Relaxed structures: P4/mbm Nb3B2(100) on R-3 Pd20Te7(10-11)

6 cells of Nb3B2(100) on 2 of Pd20Te7(10-11), with [001] along [10-1-2]; the film is strained by +3.1% and −4.1% in the plane and +0.1% along its normal. The learned potential PET-MAD placed the film on the substrate, for up to three pairs of terminations. DFT then relaxed up to 6 Å on each side of the interface, with the rest of the substrate held and the rest of the film rigid, and the same atoms of each slab alone.

The interface (48 B, 72 Nb, 80 Pd and 28 Te atoms), relaxed in r2SCAN+rVV10:
228
Lattice="6.6132 7.7253 0 -9.0244 7.7253 0 0 0 40.32" pbc="T T F"
Te -1.062 1.29 6.707
Te -2.267 9.015 6.707
Pd -4.592 10.076 7.232
Pd 3.227 10.076 7.232
Te -3.641 4.972 7.492
Te 4.178 4.972 7.492
Pd -1.077 3.832 7.739
Pd -1.4 6.661 7.747
Pd -2.283 11.557 7.739
Pd -2.606 14.387 7.747
Pd 1.92 3.345 7.793
Pd -6.485 5.995 7.792
Pd 1.333 5.995 7.792
Pd 0.714 11.07 7.793
Te -6.458 8.522 8.269
Te 1.36 8.522 8.269
Pd -3.981 7.525 8.421
Pd 3.838 7.525 8.421
Pd 0.058 1.538 9.107
Pd -1.148 9.264 9.107
Pd -2.532 2.265 9.797
Te 0.439 4.336 9.77
Pd -3.737 9.991 9.797
Te -0.767 12.061 9.77
Pd -4.874 5.197 9.998
Pd -2.14 5.226 10.049
Pd 2.945 5.197 9.998
Pd -3.346 12.952 10.049
Pd -7.69 6.955 10.196
Pd 0.129 6.955 10.196
Pd -6.671 10.098 10.486
Pd 1.148 10.098 10.486
Te -2.494 7.765 10.954
Te 5.325 7.765 10.954
Pd -5.164 7.854 11.022
Pd 2.655 7.854 11.022
Pd -0.776 3.243 11.775
Te -3.547 3.574 11.766
Pd -1.981 10.968 11.775
Te -4.753 11.299 11.766
Pd 0.851 0.995 12.285
Pd -0.354 8.72 12.285
Pd -1.103 5.941 12.679
Pd -2.309 13.666 12.679
Pd 1.721 4.143 12.768
Pd -3.931 5.96 12.762
Pd 3.888 5.96 12.762
Pd 0.516 11.868 12.768
Te -6.439 6.838 13.059
Te 1.379 6.838 13.059
Pd -2.984 8.546 13.506
Pd 4.835 8.546 13.506
Pd -5.709 9.533 13.476
Pd 2.11 9.533 13.476
Pd -2.292 3.661 14.084
Pd -3.498 11.386 14.084
Te 0.172 2.643 14.276
Te -1.034 10.368 14.276
Pd 0.231 5.191 15.086
Pd -7.939 7.998 15.089
Pd -0.12 7.998 15.089
Pd -0.974 12.916 15.086
Te -2.411 6.317 15.175
Te 5.408 6.317 15.175
Pd -4.702 4.636 15.26
Pd 3.117 4.636 15.26
Pd -5.054 7.443 15.263
Pd 2.765 7.443 15.263
Te -4.972 9.987 16.075
Te 2.995 10.038 16.067
Pd -1.271 1.159 16.421
Pd -2.614 8.829 16.418
Pd 0.969 3.038 16.692
Pd -0.483 10.77 16.814
Pd -3.134 11.822 16.857
Te -6.247 5.609 17.222
Te 1.695 5.735 17.166
Pd -1.851 3.912 17.307
Pd -0.803 6.641 17.433
Pd -3.621 6.251 17.571
Pd 1.371 8.534 17.555
Pd -6.66 8.612 17.642
Pd -2.054 14.375 17.62
Pd 4.178 6.577 17.703
Pd 1.91 11.345 18.103
Pd -5.7 11.514 18.214
Te -1.077 9.063 18.617
Te -0.011 1.641 18.764
Pd 3.978 9.393 18.986
Pd 0.532 4.33 19.087
Pd -3.487 9.849 19.417
Te -5.043 7.585 19.485
Pd -0.666 12.185 19.45
Te -3.369 12.559 19.473
Te -1.769 5.513 19.662
Te 2.515 7.418 19.893
Pd -7.857 7.376 20.267
Pd 0.987 9.758 20.265
Pd -6.116 9.915 20.434
Pd -3.616 3.732 20.543
Pd 3.298 4.867 20.995
Pd -0.948 7.837 20.96
Pd 5.033 6.907 21.083
Pd -0.798 1.649 21.401
Pd -5.624 5.243 21.506
Pd -1.31 10.493 21.499
Pd 0.994 3.748 21.596
Pd -3.49 7.838 21.576
Nb 0.91 6.424 21.977
Nb 3.032 9.145 22.003
Nb -1.718 13.067 22.019
Nb -3.983 10.509 22.073
Nb -1.588 4.103 22.161
Nb -6.135 7.878 22.186
B -2.13 8.97 22.932
B 0.032 11.548 22.93
B 2.424 5.072 23.03
B -4.327 6.374 23.01
B 4.589 7.686 23.04
B 0.17 2.523 23.106
Nb -8.624 7.79 23.347
Nb 0.373 9.083 23.256
Nb -4.081 3.954 23.354
Nb -1.849 6.528 23.371
Nb -6.383 10.379 23.412
Nb -4.189 12.949 23.396
Nb -1.857 2.069 24.232
Nb -6.398 5.906 24.215
Nb 2.549 7.202 24.211
Nb -4.186 8.491 24.226
Nb -1.995 11.061 24.206
Nb 0.331 4.628 24.26
B -2.035 4.432 24.621
B 0.188 7.007 24.579
B -6.559 8.273 24.632
B 2.377 9.57 24.573
B -4.337 10.852 24.623
B -2.144 13.421 24.61
Nb 0.715 2.056 25.336
Nb 2.928 4.638 25.328
Nb -3.797 5.926 25.312
Nb 5.128 7.207 25.314
Nb -1.573 8.503 25.263
Nb 0.605 11.063 25.261
B 1.134 6.182 25.936
B 3.335 8.753 25.936
B -3.369 10.027 25.94
B -1.179 12.596 25.935
B -1.077 3.606 25.96
B -5.588 7.451 25.952
Nb -3.473 3.421 26.42
Nb -1.266 5.998 26.428
Nb -7.985 7.27 26.426
Nb 0.946 8.567 26.393
Nb -5.776 9.846 26.436
Nb -3.573 12.423 26.433
Nb -1.219 1.485 27.305
Nb 0.993 4.063 27.312
Nb -5.727 5.341 27.297
Nb 3.196 6.636 27.307
Nb -3.517 7.921 27.302
Nb -1.31 10.491 27.298
B 1.179 1.663 27.754
B 3.384 4.238 27.754
B -3.333 5.526 27.754
B 5.588 6.813 27.754
B -1.128 8.101 27.754
B 1.076 10.676 27.754
Nb -1.553 4.008 28.411
Nb 0.652 6.583 28.411
Nb -6.065 7.871 28.411
Nb 2.856 9.158 28.411
Nb -3.861 10.446 28.411
Nb -1.656 13.021 28.411
B 0.219 2.491 29.033
B 2.423 5.066 29.033
B -4.293 6.354 29.033
B 4.628 7.641 29.033
B -2.089 8.929 29.033
B 0.115 11.504 29.033
Nb -4.089 3.947 29.509
Nb -1.885 6.522 29.509
Nb -8.602 7.809 29.509
Nb 0.319 9.097 29.509
Nb -6.397 10.384 29.509
Nb -4.193 12.959 29.509
Nb -1.857 2.037 30.387
Nb 0.347 4.612 30.387
Nb -6.37 5.899 30.387
Nb 2.551 7.187 30.387
Nb -4.165 8.474 30.387
Nb -1.961 11.05 30.387
B -2.032 4.417 30.862
B 0.172 6.992 30.862
B -6.545 8.28 30.862
B 2.376 9.567 30.862
B -4.34 10.855 30.862
B -2.136 13.43 30.862
Nb 0.699 2.078 31.466
Nb 2.903 4.653 31.466
Nb -3.813 5.941 31.466
Nb 5.108 7.228 31.466
Nb -1.609 8.516 31.466
Nb 0.596 11.091 31.466
B -1.072 3.594 32.137
B 1.132 6.169 32.137
B -5.584 7.456 32.137
B 3.337 8.744 32.137
B -3.38 10.032 32.137
B -1.175 12.607 32.137
Nb -3.443 3.396 32.627
Nb -1.238 5.971 32.627
Nb -7.955 7.258 32.627
Nb 0.966 8.546 32.627
Nb -5.751 9.834 32.627
Nb -3.546 12.409 32.627
Nb -1.192 1.467 33.468
Nb 1.012 4.042 33.468
Nb -5.704 5.33 33.468
Nb 3.217 6.617 33.468
Nb -3.5 7.905 33.468
Nb -1.295 10.48 33.468
B 1.078 1.756 33.681
B 3.282 4.331 33.681
B -3.434 5.618 33.681
B 5.487 6.906 33.681
B -1.23 8.193 33.681
B 0.975 10.768 33.681

The strained slab of P4/mbm Nb3B2(100) alone (48 B and 72 Nb atoms), relaxed in r2SCAN+rVV10:
120
Lattice="6.6132 7.7253 0 -9.0244 7.7253 0 0 0 25.6" pbc="T T F"
Nb -1.443 3.857 7.061
Nb 0.761 6.429 7.061
Nb -5.96 7.714 7.061
Nb 2.963 9.003 7.061
Nb -3.75 10.296 7.061
Nb -1.545 12.866 7.06
B 0.169 2.473 7.87
B 2.374 5.048 7.87
B -4.343 6.337 7.87
B 4.578 7.624 7.87
B -2.14 8.912 7.87
B 0.066 11.486 7.87
Nb -4.139 3.931 8.105
Nb -1.934 6.505 8.106
Nb -8.652 7.794 8.105
Nb 0.269 9.081 8.105
Nb -6.447 10.368 8.105
Nb -4.243 12.944 8.105
Nb -1.88 1.996 9.031
Nb 0.325 4.571 9.031
Nb -6.391 5.859 9.031
Nb 2.529 7.146 9.031
Nb -4.188 8.434 9.031
Nb -1.983 11.009 9.031
B -2.058 4.38 9.394
B 0.147 6.955 9.394
B -6.57 8.242 9.394
B 2.351 9.53 9.394
B -4.365 10.818 9.394
B -2.161 13.393 9.394
Nb 0.711 2.01 10.129
Nb 2.915 4.585 10.129
Nb -3.801 5.873 10.129
Nb 5.119 7.16 10.129
Nb -1.598 8.447 10.129
Nb 0.607 11.023 10.129
B -1.098 3.558 10.783
B 1.106 6.133 10.783
B -5.61 7.421 10.783
B 3.311 8.708 10.783
B -3.406 9.996 10.783
B -1.201 12.571 10.783
Nb -3.481 3.367 11.224
Nb -1.277 5.942 11.224
Nb -7.994 7.23 11.224
Nb 0.927 8.517 11.224
Nb -5.789 9.805 11.224
Nb -3.585 12.38 11.224
Nb -1.229 1.44 12.123
Nb 0.975 4.015 12.123
Nb -5.742 5.303 12.123
Nb 3.179 6.59 12.123
Nb -3.537 7.878 12.123
Nb -1.333 10.453 12.123
B 1.163 1.619 12.574
B 3.367 4.194 12.574
B -3.349 5.482 12.574
B 5.572 6.769 12.574
B -1.145 8.057 12.574
B 1.06 10.632 12.574
Nb -1.569 3.964 13.231
Nb 0.635 6.539 13.231
Nb -6.082 7.827 13.231
Nb 2.84 9.114 13.231
Nb -3.877 10.402 13.231
Nb -1.673 12.977 13.231
B 0.202 2.447 13.853
B 2.407 5.022 13.853
B -4.31 6.31 13.853
B 4.611 7.597 13.853
B -2.106 8.885 13.853
B 0.099 11.46 13.853
Nb -4.106 3.903 14.329
Nb -1.901 6.478 14.329
Nb -8.618 7.765 14.329
Nb 0.303 9.053 14.329
Nb -6.414 10.34 14.329
Nb -4.209 12.915 14.329
Nb -1.874 1.993 15.207
Nb 0.331 4.568 15.207
Nb -6.386 5.855 15.207
Nb 2.535 7.143 15.207
Nb -4.181 8.43 15.207
Nb -1.977 11.005 15.207
B -2.049 4.373 15.682
B 0.155 6.948 15.682
B -6.561 8.236 15.682
B 2.36 9.523 15.682
B -4.357 10.811 15.682
B -2.152 13.386 15.682
Nb 0.682 2.034 16.286
Nb 2.887 4.609 16.286
Nb -3.83 5.897 16.286
Nb 5.091 7.184 16.286
Nb -1.625 8.472 16.286
Nb 0.579 11.047 16.286
B -1.089 3.55 16.957
B 1.116 6.125 16.957
B -5.601 7.412 16.957
B 3.32 8.7 16.957
B -3.396 9.988 16.957
B -1.192 12.563 16.957
Nb -3.459 3.352 17.447
Nb -1.255 5.927 17.447
Nb -7.971 7.214 17.447
Nb 0.95 8.502 17.447
Nb -5.767 9.79 17.447
Nb -3.563 12.365 17.447
Nb -1.209 1.423 18.288
Nb 0.996 3.998 18.288
Nb -5.721 5.286 18.288
Nb 3.2 6.573 18.288
Nb -3.516 7.861 18.288
Nb -1.312 10.436 18.288
B 1.061 1.712 18.501
B 3.266 4.287 18.501
B -3.451 5.574 18.501
B 5.47 6.862 18.501
B -1.246 8.149 18.501
B 0.958 10.724 18.501

The interface (48 B, 72 Nb, 80 Pd and 28 Te atoms), relaxed in r2SCAN+rVV10:
228
Lattice="6.6132 7.7253 0 -9.0244 7.7253 0 0 0 40.32" pbc="T T F"
Te -1.062 1.29 6.678
Te -2.267 9.015 6.678
Pd -4.592 10.076 7.203
Pd 3.227 10.076 7.203
Te -3.641 4.972 7.463
Te 4.178 4.972 7.463
Pd -1.077 3.832 7.71
Pd -1.4 6.661 7.718
Pd -2.283 11.557 7.71
Pd -2.606 14.387 7.718
Pd 1.92 3.345 7.764
Pd -6.485 5.995 7.764
Pd 1.333 5.995 7.764
Pd 0.714 11.07 7.764
Te -6.458 8.522 8.24
Te 1.36 8.522 8.24
Pd -3.981 7.525 8.392
Pd 3.838 7.525 8.392
Pd 0.058 1.538 9.078
Pd -1.148 9.264 9.078
Te 0.439 4.336 9.741
Te -0.767 12.061 9.741
Pd -2.532 2.265 9.768
Pd -3.737 9.991 9.768
Pd -4.874 5.197 9.969
Pd -2.14 5.226 10.02
Pd 2.945 5.197 9.969
Pd -3.346 12.952 10.02
Pd -7.69 6.955 10.167
Pd 0.129 6.955 10.167
Pd -6.671 10.098 10.458
Pd 1.148 10.098 10.458
Te -2.494 7.765 10.925
Te 5.325 7.765 10.925
Pd -5.164 7.854 10.993
Pd 2.655 7.854 10.993
Pd -0.776 3.243 11.746
Te -3.547 3.574 11.737
Pd -1.981 10.968 11.746
Te -4.753 11.299 11.737
Pd 0.851 0.995 12.257
Pd -0.354 8.72 12.257
Pd 1.721 4.143 12.739
Pd -1.103 5.941 12.65
Pd -3.931 5.96 12.734
Pd 3.888 5.96 12.734
Pd 0.516 11.868 12.739
Pd -2.309 13.666 12.65
Te -6.439 6.838 13.03
Te 1.379 6.838 13.03
Pd -5.709 9.533 13.447
Pd 2.11 9.533 13.447
Pd -2.984 8.546 13.478
Pd 4.835 8.546 13.478
Pd -2.292 3.661 14.055
Pd -3.498 11.386 14.055
Te 0.172 2.643 14.248
Te -1.034 10.368 14.248
Pd 0.231 5.191 15.058
Te -2.411 6.317 15.146
Te 5.408 6.317 15.146
Pd -7.939 7.998 15.061
Pd -0.12 7.998 15.061
Pd -0.974 12.916 15.058
Pd -4.702 4.636 15.232
Pd 3.117 4.636 15.232
Pd -5.054 7.443 15.235
Pd 2.765 7.443 15.235
Te -5.052 10.027 16.044
Pd -2.461 9.153 16.111
Te 2.797 9.998 16.099
Pd -1.358 1.286 16.256
Pd 0.108 10.665 16.698
Pd 1.161 3.07 16.755
Pd -3.379 11.812 17.068
Pd -0.937 6.111 17.288
Te -6.31 5.627 17.359
Pd 1.226 8.092 17.373
Pd -2.18 14.465 17.358
Pd -3.74 6.148 17.532
Pd -6.632 8.395 17.47
Pd 3.958 6.512 17.577
Pd -2.223 3.536 17.943
Te 1.609 5.427 17.863
Pd -3.981 8.891 18.298
Te -1.374 9.382 18.532
Te -0.219 1.682 18.571
Pd -5.69 11.204 18.934
Pd 1.611 11.637 18.907
Te -3.332 13.362 19.422
Te -2.29 5.553 19.684
Pd -0.111 7.049 19.688
Te 1.906 9.074 19.708
Pd -0.759 13.963 19.941
Te -5.815 8.568 19.982
Pd -3.051 10.886 20.13
Pd -0.357 3.854 20.314
Pd -2.258 2.041 20.379
Pd 1.833 5.263 20.558
Pd 3.697 7.184 20.551
Pd -4.687 6.147 20.731
Pd -0.437 11.361 20.713
Pd -2.716 8.227 20.773
Pd 1.892 2.519 21.41
Pd 6.387 7.69 21.369
Pd 2.163 11.287 21.546
Pd -0.124 8.815 21.587
Pd -4.72 12.482 21.551
B -1.92 10.211 22.053
B 0.35 12.869 22.066
B 0.416 3.832 22.293
B 2.608 6.346 22.254
B -4.133 7.624 22.264
B 4.834 8.951 22.292
Nb 0.159 6.206 22.521
Nb -6.599 7.519 22.499
Nb -4.364 10.007 22.492
Nb -2.11 12.696 22.46
Nb -1.971 3.654 22.602
Nb 2.46 8.767 22.572
Nb -4.159 5.518 23.443
Nb 4.713 6.797 23.437
Nb 0.218 10.698 23.45
Nb 0.297 1.669 23.478
Nb 2.484 4.24 23.464
Nb -2.017 8.051 23.452
B -4.128 12.124 23.843
B -1.825 5.719 23.898
B 0.379 8.287 23.871
B -6.343 9.566 23.879
B 2.598 10.857 23.897
B -1.922 14.712 23.884
Nb -2.376 10.626 24.432
Nb -0.156 13.219 24.447
Nb -0.071 4.22 24.548
Nb 2.129 6.777 24.513
Nb -4.595 8.058 24.5
Nb 4.351 9.354 24.548
B 3.918 5.252 25.143
B 6.123 7.817 25.149
B -0.605 9.135 25.134
B 1.71 2.678 25.163
B -2.802 6.551 25.17
B 1.61 11.711 25.15
Nb -2.609 4.157 25.643
Nb -0.41 6.74 25.631
Nb -7.133 8.01 25.613
Nb 1.793 9.309 25.621
Nb -4.919 10.587 25.604
Nb -2.713 13.157 25.596
Nb -0.349 2.216 26.523
Nb 1.853 4.795 26.516
Nb -4.867 6.083 26.501
Nb 4.061 7.358 26.51
Nb -2.661 8.66 26.502
Nb -0.458 11.234 26.492
B -2.848 11.049 26.94
B -0.65 13.619 26.945
B -0.541 4.613 26.976
B 1.667 7.188 26.964
B -5.056 8.478 26.959
B 3.867 9.759 26.971
Nb -2.329 6.14 27.616
Nb -0.125 8.716 27.616
Nb -6.841 10.003 27.616
Nb 2.08 11.291 27.616
Nb -4.637 12.578 27.616
Nb -2.433 15.153 27.616
B 0.407 3.802 28.273
B 2.612 6.377 28.273
B -4.105 7.665 28.273
B 4.816 8.953 28.273
B -1.901 10.24 28.273
B 0.304 12.815 28.273
Nb -1.986 3.614 28.698
Nb 0.219 6.189 28.698
Nb -6.498 7.477 28.698
Nb 2.423 8.764 28.698
Nb -4.293 10.052 28.698
Nb -2.089 12.627 28.698
Nb 0.27 1.684 29.613
Nb 2.475 4.259 29.613
Nb -4.242 5.546 29.613
Nb 4.679 6.834 29.613
Nb -2.037 8.122 29.613
Nb 0.167 10.697 29.613
B -1.859 5.738 30.026
B 0.345 8.313 30.026
B -6.372 9.601 30.026
B 2.549 10.888 30.026
B -4.167 12.176 30.026
B -1.963 14.751 30.026
Nb -0.064 4.202 30.71
Nb 2.14 6.777 30.71
Nb -4.577 8.064 30.71
Nb 4.344 9.352 30.71
Nb -2.372 10.639 30.71
Nb -0.168 13.214 30.71
B 1.687 2.702 31.391
B 3.891 5.277 31.391
B -2.826 6.565 31.391
B 6.095 7.852 31.391
B -0.621 9.14 31.391
B 1.583 11.715 31.391
Nb -2.652 4.184 31.781
Nb -0.448 6.76 31.781
Nb -7.164 8.047 31.781
Nb 1.757 9.335 31.781
Nb -4.96 10.622 31.781
Nb -2.755 13.197 31.781
Nb -0.388 2.247 32.679
Nb 1.816 4.822 32.679
Nb -4.9 6.109 32.679
Nb 4.021 7.397 32.679
Nb -2.696 8.684 32.679
Nb -0.492 11.259 32.679
B -0.635 4.689 32.936
B 1.569 7.264 32.936
B -5.147 8.551 32.936
B 3.774 9.839 32.936
B -2.943 11.126 32.936
B -0.738 13.701 32.936
Nb -2.249 6.067 33.741
Nb -0.045 8.642 33.741
Nb -6.761 9.93 33.741
Nb 2.16 11.217 33.741
Nb -4.557 12.505 33.741
Nb -2.353 15.08 33.741

The strained slab of P4/mbm Nb3B2(100) alone (48 B and 72 Nb atoms), relaxed in r2SCAN+rVV10:
120
Lattice="6.6132 7.7253 0 -9.0244 7.7253 0 0 0 25.6" pbc="T T F"
B 0.304 4.16 7.104
B 2.508 6.735 7.104
B -4.208 8.022 7.104
B 4.713 9.31 7.104
B -2.004 10.597 7.104
B 0.201 13.172 7.104
Nb -1.971 3.876 7.318
Nb 0.233 6.451 7.318
Nb -6.483 7.738 7.318
Nb 2.438 9.026 7.318
Nb -4.279 10.313 7.318
Nb -2.074 12.889 7.318
Nb 0.271 1.957 8.114
Nb 2.476 4.532 8.114
Nb -4.241 5.819 8.114
Nb 4.68 7.107 8.114
Nb -2.037 8.394 8.114
Nb 0.168 10.969 8.114
B -1.844 5.998 8.614
B 0.361 8.573 8.615
B -6.356 9.861 8.615
B 2.565 11.148 8.615
B -4.152 12.436 8.614
B -1.947 15.011 8.615
Nb -0.097 4.503 9.317
Nb 2.108 7.078 9.317
Nb -4.609 8.366 9.317
Nb 4.312 9.653 9.317
Nb -2.405 10.941 9.317
Nb -0.2 13.516 9.317
B 1.678 2.983 9.852
B 3.883 5.558 9.852
B -2.834 6.846 9.852
B 6.087 8.133 9.852
B -0.629 9.421 9.852
B 1.575 11.996 9.852
Nb -2.669 4.473 10.368
Nb -0.464 7.048 10.368
Nb -7.181 8.336 10.368
Nb 1.74 9.623 10.368
Nb -4.976 10.911 10.368
Nb -2.772 13.486 10.368
Nb -0.378 2.512 11.262
Nb 1.827 5.088 11.262
Nb -4.89 6.375 11.262
Nb 4.031 7.663 11.262
Nb -2.685 8.95 11.262
Nb -0.481 11.525 11.262
B -0.583 4.919 11.726
B 1.621 7.494 11.726
B -5.096 8.781 11.726
B 3.825 10.069 11.726
B -2.891 11.357 11.726
B -0.687 13.932 11.726
Nb 2.146 2.582 12.376
Nb 4.35 5.158 12.376
Nb -2.367 6.445 12.376
Nb 6.554 7.733 12.376
Nb -0.162 9.02 12.376
Nb 2.042 11.595 12.376
B 0.37 4.107 13.033
B 2.574 6.682 13.033
B -4.142 7.97 13.033
B 4.779 9.257 13.033
B -1.938 10.545 13.033
B 0.267 13.12 13.033
Nb -2.023 3.919 13.457
Nb 0.181 6.494 13.457
Nb -6.535 7.782 13.457
Nb 2.386 9.069 13.457
Nb -4.331 10.357 13.457
Nb -2.127 12.932 13.457
Nb 0.233 1.989 14.373
Nb 2.437 4.564 14.373
Nb -4.279 5.851 14.373
Nb 4.642 7.139 14.373
Nb -2.075 8.426 14.373
Nb 0.13 11.001 14.373
B -1.897 6.043 14.786
B 0.307 8.618 14.786
B -6.409 9.905 14.786
B 2.512 11.193 14.786
B -4.205 12.48 14.786
B -2 15.056 14.786
Nb -0.102 4.506 15.47
Nb 2.103 7.081 15.47
Nb -4.614 8.369 15.47
Nb 4.307 9.656 15.47
Nb -2.41 10.944 15.47
Nb -0.205 13.519 15.47
B 1.649 3.007 16.151
B 3.853 5.582 16.151
B -2.863 6.869 16.151
B 6.058 8.157 16.151
B -0.659 9.444 16.151
B 1.546 12.02 16.151
Nb -2.69 4.489 16.541
Nb -0.485 7.064 16.541
Nb -7.202 8.352 16.541
Nb 1.719 9.639 16.541
Nb -4.997 10.927 16.541
Nb -2.793 13.502 16.541
Nb -0.426 2.551 17.439
Nb 1.779 5.126 17.439
Nb -4.938 6.414 17.439
Nb 3.983 7.702 17.439
Nb -2.733 8.989 17.439
Nb -0.529 11.564 17.439
B -0.672 4.993 17.695
B 1.532 7.568 17.695
B -5.185 8.856 17.695
B 3.736 10.143 17.695
B -2.98 11.431 17.695
B -0.776 14.006 17.695
Nb -2.287 6.372 18.5
Nb -0.082 8.947 18.5
Nb -6.799 10.234 18.5
Nb 2.122 11.522 18.5
Nb -4.594 12.809 18.5
Nb -2.39 15.384 18.5

The interface (48 B, 72 Nb, 80 Pd and 28 Te atoms), relaxed in r2SCAN+rVV10:
228
Lattice="6.6132 7.7253 0 -9.0244 7.7253 0 0 0 40.32" pbc="T T F"
Te -1.062 1.29 6.745
Te -2.267 9.015 6.745
Pd -4.592 10.076 7.271
Pd 3.227 10.076 7.271
Te -3.641 4.972 7.531
Te 4.178 4.972 7.531
Pd 1.92 3.345 7.832
Pd -1.077 3.832 7.778
Pd -6.485 5.995 7.831
Pd 1.333 5.995 7.831
Pd -1.4 6.661 7.786
Pd 0.714 11.07 7.832
Pd -2.283 11.557 7.778
Pd -2.606 14.387 7.786
Te -6.458 8.522 8.308
Te 1.36 8.522 8.308
Pd -3.981 7.525 8.46
Pd 3.838 7.525 8.46
Pd 0.058 1.538 9.146
Pd -1.148 9.264 9.146
Pd -2.532 2.265 9.836
Te 0.439 4.336 9.809
Pd -3.737 9.991 9.836
Te -0.767 12.061 9.809
Pd -4.874 5.197 10.036
Pd 2.945 5.197 10.036
Pd -2.14 5.226 10.088
Pd -3.346 12.952 10.088
Pd -7.69 6.955 10.235
Pd 0.129 6.955 10.235
Pd -6.671 10.098 10.525
Pd 1.148 10.098 10.525
Te -2.494 7.765 10.992
Te 5.325 7.765 10.992
Pd -5.164 7.854 11.061
Pd 2.655 7.854 11.061
Pd -0.776 3.243 11.814
Te -3.547 3.574 11.805
Pd -1.981 10.968 11.814
Te -4.753 11.299 11.805
Pd 0.851 0.995 12.325
Pd -0.354 8.72 12.325
Pd -1.103 5.941 12.718
Pd -2.309 13.666 12.718
Pd 1.721 4.143 12.807
Pd -3.931 5.96 12.801
Pd 3.888 5.96 12.801
Pd 0.516 11.868 12.807
Te -6.439 6.838 13.098
Te 1.379 6.838 13.098
Pd -2.984 8.546 13.545
Pd 4.835 8.546 13.545
Pd -5.709 9.533 13.515
Pd 2.11 9.533 13.515
Pd -2.292 3.661 14.123
Pd -3.498 11.386 14.123
Te 0.172 2.643 14.315
Te -1.034 10.368 14.315
Pd 0.231 5.191 15.126
Pd -7.939 7.998 15.128
Pd -0.12 7.998 15.128
Pd -0.974 12.916 15.126
Te -2.411 6.317 15.214
Te 5.408 6.317 15.214
Pd -4.702 4.636 15.299
Pd 3.117 4.636 15.299
Pd -5.054 7.443 15.302
Pd 2.765 7.443 15.302
Pd -2.559 9.088 16.148
Te -5.087 10.011 16.133
Te 2.825 10.028 16.076
Pd -1.315 1.257 16.231
Pd -0.251 10.766 16.795
Pd -1.819 4.085 16.89
Pd -3.224 11.913 16.865
Pd 0.918 3.187 17.003
Te -6.216 5.773 17.383
Te 1.759 5.811 17.372
Pd 1.246 8.443 17.508
Pd -2.105 14.473 17.527
Pd -0.802 6.545 17.646
Pd -3.57 6.603 17.682
Pd -6.597 8.547 17.723
Pd -4.381 4.013 18.013
Pd 4.201 6.566 18.09
Pd -5.645 11.604 18.376
Te -1.365 9.046 18.488
Pd -3.993 9.19 18.463
Pd 3.72 9.302 18.463
Te -0.195 1.399 18.609
Pd -1.392 12.062 18.917
Pd 0.773 4.773 19.554
Pd 0.655 10.283 19.606
Pd 1.832 2.389 20.105
Te -1.738 5.54 20.111
Te -3.77 12.354 20.095
Pd 0.187 7.462 20.263
Pd -3.359 3.479 20.426
Pd -1.983 14.354 20.351
Te -6.225 7.687 20.596
Pd 2.952 6.082 20.71
Pd -3.633 7.368 20.675
Te 2.434 8.674 20.702
Pd 5.012 8.435 20.779
Pd -4.569 9.954 20.892
Pd -1.845 10.065 20.927
Pd 0.497 12.711 20.887
Pd -0.737 3.202 21.422
Nb 2.926 3.838 22.345
Nb 0.683 10.246 22.343
Nb 0.861 1.15 22.382
Nb -3.671 5.089 22.439
Nb 5.264 6.274 22.446
Nb -1.516 7.634 22.403
B 0.798 3.432 22.929
B 3.022 6.039 22.933
B 5.243 8.541 22.927
B -3.713 7.306 22.954
B -1.499 9.874 22.987
B 0.734 12.456 22.966
Nb 3.459 10.104 23.149
Nb -3.302 11.345 23.118
Nb -1.048 13.941 23.13
Nb -0.946 5.034 23.235
Nb 1.213 7.514 23.153
Nb -5.468 8.851 23.232
B 1.792 2.579 24.081
B 4.001 5.139 24.08
B -2.705 6.467 24.124
B 6.231 7.716 24.092
B -0.489 9.024 24.094
B 1.721 11.582 24.084
Nb -0.666 2.466 24.506
Nb 1.526 5.047 24.528
Nb 3.745 7.616 24.527
Nb -0.767 11.483 24.534
Nb -5.177 6.331 24.552
Nb -2.966 8.907 24.558
Nb 1.531 9.515 25.343
Nb -5.212 10.806 25.336
Nb -2.99 13.368 25.35
Nb -2.884 4.372 25.352
Nb -0.681 6.961 25.368
Nb -7.397 8.229 25.353
B -0.525 4.579 25.797
B 1.684 7.152 25.791
B -5.035 8.445 25.804
B 3.893 9.728 25.783
B -2.831 11.017 25.788
B -0.63 13.587 25.794
Nb 1.258 3.041 26.481
Nb 3.47 5.62 26.479
Nb -3.246 6.91 26.494
Nb 5.678 8.194 26.476
Nb -1.036 9.489 26.489
Nb 1.162 12.055 26.483
B -1.466 5.386 27.108
B 0.743 7.961 27.102
B -5.984 9.251 27.103
B 2.944 10.533 27.094
B -3.779 11.82 27.097
B -1.575 14.393 27.098
Nb -1.282 2.997 27.575
Nb 0.923 5.572 27.575
Nb -5.794 6.859 27.575
Nb 3.127 8.147 27.575
Nb -3.589 9.434 27.575
Nb -1.385 12.009 27.575
Nb -3.538 4.925 28.474
Nb -1.333 7.5 28.474
Nb -8.05 8.788 28.474
Nb 0.871 10.075 28.474
Nb -5.846 11.363 28.474
Nb -3.641 13.938 28.474
B 0.787 3.454 28.915
B 2.992 6.029 28.915
B -3.725 7.316 28.915
B 5.196 8.604 28.915
B -1.521 9.891 28.915
B 0.684 12.466 28.915
Nb -0.983 4.97 29.559
Nb 1.222 7.545 29.559
Nb -5.495 8.833 29.559
Nb 3.426 10.12 29.559
Nb -3.291 11.408 29.559
Nb -1.086 13.983 29.559
B 1.749 2.632 30.22
B 3.953 5.207 30.22
B -2.763 6.495 30.22
B 6.158 7.782 30.22
B -0.559 9.07 30.22
B 1.646 11.645 30.22
Nb -0.638 2.444 30.672
Nb 1.567 5.019 30.672
Nb -5.15 6.306 30.672
Nb 3.771 7.594 30.672
Nb -2.945 8.882 30.672
Nb -0.741 11.457 30.672
Nb -2.891 4.374 31.514
Nb -0.687 6.949 31.514
Nb -7.403 8.237 31.514
Nb 1.518 9.525 31.514
Nb -5.199 10.812 31.514
Nb -2.995 13.387 31.514
B -0.45 4.515 31.935
B 1.754 7.09 31.935
B -4.962 8.378 31.935
B 3.959 9.665 31.935
B -2.758 10.953 31.935
B -0.553 13.528 31.935
Nb 1.285 3.029 32.821
Nb 3.49 5.604 32.821
Nb -3.227 6.891 32.821
Nb 5.694 8.179 32.821
Nb -1.023 9.466 32.821
Nb 1.182 12.041 32.821
B -1.408 5.337 33.123
B 0.796 7.912 33.123
B -5.92 9.2 33.123
B 3.001 10.488 33.123
B -3.716 11.775 33.123
B -1.512 14.35 33.123
Nb -1.408 3.106 33.604
Nb 0.796 5.681 33.604
Nb -5.92 6.969 33.604
Nb 3.001 8.256 33.604
Nb -3.716 9.544 33.604
Nb -1.512 12.119 33.604
